Hexagonal ScIn2P2Sb from first principles

This crystal was modelled from ScIn2P2As (P-6m2; itself a randomly generated crystal) by replacing As by Sb.

Method
We optimised the atoms and lattice with plane-wave PBE+D3(BJ) in VASP, keeping the symmetry.

Computing times, on virtual CPUs of a shared server
Method | k-points | One run
PBE+D3(BJ) (VASP) | 10×10×4 | 3.2 min on 1 CPU
One run is the wall time to compute the 6-atom cell from scratch, at fixed geometry with those k-points, plus any analysis of its bands, orbitals and charges, which differs between methods.

A machine-learned potential finds that this structure, once disturbed, distorts and gains at least 283 meV per atom. The density of states is a broadened average over interpolated bands, and can be 20% or more from the value at the Fermi level itself. The formation energy's elemental references include orthorhombic P.

Structure
The crystal is hexagonal (P-6m2). Its primitive cell in extended XYZ format, in Å:
6
Lattice="4.6114 0 0 -2.3057 3.9936 0 0 0 9.4105" pbc="T T T"
P 0 0 7.472
P 0 0 1.939
Sc 0 0 4.705
Sb 0 2.662 4.705
In 0 2.662 7.734
In 0 2.662 1.677

Properties
Formation energy (eV/atom): PBE+D3(BJ) gives 0.035
Volume per atom (Å³): PBE+D3(BJ) gives 28.88
Density of states at E_F (states/eV per atom): PBE+D3(BJ) gives 0.36

It has no band gap in PBE+D3(BJ).

Stability
In PBE+D3(BJ) it is unstable against its elements.